Relaxed structures: Fm-3m Al(111) on Fd-3m LiGa(110)

15 cells of Al(111) on 4 of LiGa(110), with [10-1] along [1-10]; the film is strained by +2.9% and +0.8% in the plane and −1.3% along its normal. The learned potential PET-MAD placed the film on the substrate, for up to three pairs of terminations. DFT then relaxed up to 6 Å on each side of the interface, with the rest of the substrate held and the rest of the film rigid, and the same atoms of each slab alone.

The interface (Al90Ga48Li48), relaxed in r2SCAN+rVV10:
186
Lattice="-8.682 0 0 -4.341 -12.2782 0 0 0 38.4" pbc="T T F"
Li -10.86 -9.327 6.698
Li -6.519 -9.327 6.698
Li -8.688 -7.552 6.715
Li -4.347 -7.552 6.715
Li -6.519 -3.188 6.698
Li -2.178 -3.188 6.698
Li -8.688 -1.413 6.715
Li -4.347 -1.413 6.715
Ga -10.855 -12.202 6.966
Ga -6.514 -12.202 6.966
Ga -8.684 -10.811 6.965
Ga -4.343 -10.811 6.965
Ga -6.514 -6.063 6.966
Ga -2.173 -6.063 6.966
Ga -8.684 -4.672 6.965
Ga -4.343 -4.672 6.965
Li -10.852 -10.713 9.14
Li -6.511 -10.713 9.14
Ga -8.685 -9.187 9.09
Ga -4.344 -9.187 9.09
Ga -10.856 -7.694 9.085
Ga -6.515 -7.694 9.085
Li -8.684 -6.165 9.141
Li -4.343 -6.165 9.141
Li -6.511 -4.574 9.14
Li -2.17 -4.574 9.14
Ga -8.685 -3.048 9.09
Ga -4.344 -3.048 9.09
Ga -6.515 -1.555 9.085
Ga -2.174 -1.555 9.085
Li -8.684 -0.026 9.141
Li -4.343 -0.026 9.141
Ga -8.681 -10.736 11.31
Ga -4.34 -10.736 11.31
Li -10.852 -9.2 11.298
Li -6.511 -9.2 11.298
Li -8.683 -7.679 11.3
Li -4.342 -7.679 11.3
Ga -10.852 -6.146 11.309
Ga -6.511 -6.146 11.309
Ga -8.681 -4.597 11.31
Ga -4.34 -4.597 11.31
Li -6.511 -3.061 11.298
Li -2.17 -3.061 11.298
Li -8.683 -1.54 11.3
Li -4.342 -1.54 11.3
Ga -6.511 -0.007 11.309
Ga -2.17 -0.007 11.309
Li -10.854 -10.742 13.449
Li -8.681 -12.273 13.468
Li -6.506 -10.728 13.488
Ga -8.677 -9.195 13.504
Ga -4.345 -9.188 13.501
Ga -10.858 -7.674 13.496
Ga -6.52 -7.663 13.528
Li -8.706 -6.124 13.515
Li -4.334 -6.126 13.516
Li -6.514 -4.651 13.515
Li -2.167 -4.566 13.521
Ga -8.662 -3.069 13.513
Ga -4.359 -3.074 13.507
Ga -2.179 -1.57 13.525
Ga -6.516 -1.528 13.482
Li -0.018 -0.005 13.47
Ga -10.85 -12.236 15.639
Ga -4.367 -10.764 15.644
Li -10.864 -9.279 15.621
Li -6.512 -3.077 15.616
Li -4.343 -1.478 15.646
Ga -6.499 -12.269 15.668
Ga -8.677 -10.767 15.664
Li -6.52 -9.226 15.71
Li -8.711 -7.662 15.697
Li -4.306 -7.661 15.71
Ga -2.162 -6.078 15.676
Ga -8.687 -4.623 15.747
Ga -4.35 -4.629 15.735
Li -8.661 -1.487 15.668
Ga -6.508 -6.138 15.805
Li -2.176 -3.055 15.822
Ga -10.864 -7.694 17.698
Ga -8.747 -2.957 17.842
Ga -4.289 -2.961 17.799
Ga -6.529 -1.569 17.76
Li -12.932 -12.222 17.927
Li -6.548 -10.834 17.92
Li -10.824 -10.717 17.916
Ga -8.732 -9.201 17.869
Ga -4.262 -9.235 17.855
Li -4.455 -0.009 17.941
Ga -6.49 -7.897 17.988
Li -8.538 -6.266 18.022
Li -4.488 -6.204 18.029
Li -6.523 -4.319 17.979
Ga -2.188 -1.444 18.003
Li -2.151 -4.699 18.09
Al -6.448 -0.472 20.209
Al -9.275 -10.36 20.263
Al -12.296 -10.348 20.272
Al -10.771 -7.815 20.324
Al -7.849 -3.021 20.349
Al -5.019 -3.03 20.331
Al -7.871 -7.901 20.399
Al -5.019 -7.899 20.386
Al -6.444 -5.484 20.417
Al -2.075 -3.017 20.434
Al -0.69 -0.556 20.447
Al -3.489 -0.548 20.404
Al -9.321 -5.426 20.5
Al -3.542 -5.429 20.496
Al -6.435 -10.359 20.566
Al -12.196 -11.976 22.648
Al -9.346 -11.98 22.632
Al -10.774 -9.53 22.588
Al -6.428 -2.142 22.598
Al -6.438 -12.024 22.705
Al -7.918 -9.539 22.676
Al -4.95 -9.538 22.682
Al -9.34 -7.089 22.68
Al -6.436 -7.084 22.662
Al -3.523 -7.089 22.675
Al -7.869 -4.603 22.685
Al -4.991 -4.606 22.676
Al -2.082 -4.609 22.732
Al -9.295 -2.177 22.668
Al -3.557 -2.179 22.652
Al -10.761 -11.191 24.938
Al -7.867 -11.191 24.938
Al -4.973 -11.191 24.938
Al -9.313 -8.735 24.938
Al -6.42 -8.735 24.938
Al -3.526 -8.735 24.938
Al -10.76 -6.28 24.938
Al -7.867 -6.28 24.938
Al -4.973 -6.28 24.938
Al -9.313 -3.824 24.938
Al -6.42 -3.824 24.938
Al -3.526 -3.824 24.938
Al -7.867 -1.368 24.938
Al -4.973 -1.368 24.938
Al -2.079 -1.368 24.938
Al -12.207 -10.373 27.206
Al -9.313 -10.373 27.206
Al -6.42 -10.373 27.206
Al -10.761 -7.917 27.206
Al -7.867 -7.917 27.206
Al -4.973 -7.917 27.206
Al -9.313 -5.461 27.206
Al -6.42 -5.461 27.206
Al -3.526 -5.461 27.206
Al -7.867 -3.006 27.206
Al -4.973 -3.006 27.206
Al -2.079 -3.006 27.206
Al -6.42 -0.55 27.206
Al -3.526 -0.55 27.206
Al -0.631 -0.55 27.206
Al -12.205 -12.023 29.469
Al -9.311 -12.023 29.469
Al -6.417 -12.023 29.469
Al -10.758 -9.567 29.469
Al -7.864 -9.567 29.469
Al -4.97 -9.567 29.469
Al -9.311 -7.111 29.469
Al -6.417 -7.111 29.469
Al -3.523 -7.111 29.469
Al -7.864 -4.656 29.469
Al -4.97 -4.656 29.469
Al -2.076 -4.656 29.469
Al -9.311 -2.2 29.469
Al -6.417 -2.2 29.469
Al -3.523 -2.2 29.469
Al -10.761 -11.207 31.762
Al -7.867 -11.207 31.762
Al -4.973 -11.207 31.762
Al -9.313 -8.751 31.762
Al -6.42 -8.751 31.762
Al -3.526 -8.751 31.762
Al -10.76 -6.296 31.762
Al -7.867 -6.296 31.762
Al -4.973 -6.296 31.762
Al -9.313 -3.84 31.762
Al -6.42 -3.84 31.762
Al -3.526 -3.84 31.762
Al -7.867 -1.384 31.762
Al -4.973 -1.384 31.762
Al -2.079 -1.384 31.762

The strained slab of Fm-3m Al(111) alone (Al90), relaxed in r2SCAN+rVV10:
90
Lattice="-8.682 0 0 -4.341 -12.2782 0 0 0 25.6" pbc="T T F"
Al -12.216 -10.346 7.11
Al -9.322 -10.346 7.11
Al -6.428 -10.346 7.11
Al -10.769 -7.891 7.11
Al -7.875 -7.891 7.11
Al -4.981 -7.891 7.11
Al -9.322 -5.435 7.11
Al -6.428 -5.435 7.11
Al -3.534 -5.435 7.11
Al -7.875 -2.98 7.11
Al -4.981 -2.98 7.11
Al -2.087 -2.98 7.11
Al -6.428 -0.524 7.11
Al -3.534 -0.524 7.11
Al -0.64 -0.524 7.11
Al -12.212 -11.984 9.403
Al -9.318 -11.984 9.403
Al -6.424 -11.984 9.403
Al -10.765 -9.529 9.403
Al -7.871 -9.529 9.403
Al -4.977 -9.529 9.403
Al -9.318 -7.073 9.403
Al -6.424 -7.073 9.403
Al -3.53 -7.073 9.403
Al -7.871 -4.617 9.403
Al -4.977 -4.617 9.403
Al -2.083 -4.617 9.403
Al -9.318 -2.162 9.403
Al -6.424 -2.162 9.403
Al -3.53 -2.162 9.403
Al -10.766 -11.176 11.666
Al -7.872 -11.176 11.666
Al -4.978 -11.176 11.666
Al -9.319 -8.72 11.666
Al -6.425 -8.72 11.666
Al -3.531 -8.72 11.666
Al -10.766 -6.265 11.666
Al -7.872 -6.265 11.666
Al -4.978 -6.265 11.666
Al -9.319 -3.809 11.666
Al -6.425 -3.809 11.666
Al -3.531 -3.809 11.666
Al -7.872 -1.353 11.666
Al -4.978 -1.353 11.666
Al -2.084 -1.353 11.666
Al -12.213 -10.357 13.933
Al -9.319 -10.357 13.933
Al -6.425 -10.357 13.933
Al -10.766 -7.902 13.933
Al -7.872 -7.902 13.933
Al -4.978 -7.902 13.933
Al -9.319 -5.446 13.933
Al -6.425 -5.446 13.933
Al -3.531 -5.446 13.933
Al -7.872 -2.99 13.933
Al -4.978 -2.99 13.933
Al -2.084 -2.99 13.933
Al -6.425 -0.535 13.933
Al -3.531 -0.535 13.933
Al -0.637 -0.535 13.933
Al -12.211 -12.008 16.196
Al -9.317 -12.008 16.196
Al -6.423 -12.008 16.196
Al -10.764 -9.552 16.196
Al -7.87 -9.552 16.196
Al -4.976 -9.552 16.196
Al -9.317 -7.096 16.196
Al -6.423 -7.096 16.196
Al -3.529 -7.096 16.196
Al -7.87 -4.641 16.196
Al -4.976 -4.641 16.196
Al -2.082 -4.641 16.196
Al -9.317 -2.185 16.196
Al -6.423 -2.185 16.196
Al -3.529 -2.185 16.196
Al -10.766 -11.192 18.49
Al -7.872 -11.192 18.49
Al -4.978 -11.192 18.49
Al -9.319 -8.736 18.49
Al -6.425 -8.736 18.49
Al -3.531 -8.736 18.49
Al -10.766 -6.281 18.49
Al -7.872 -6.281 18.49
Al -4.978 -6.281 18.49
Al -9.319 -3.825 18.49
Al -6.425 -3.825 18.49
Al -3.531 -3.825 18.49
Al -7.872 -1.369 18.49
Al -4.978 -1.369 18.49
Al -2.084 -1.369 18.49
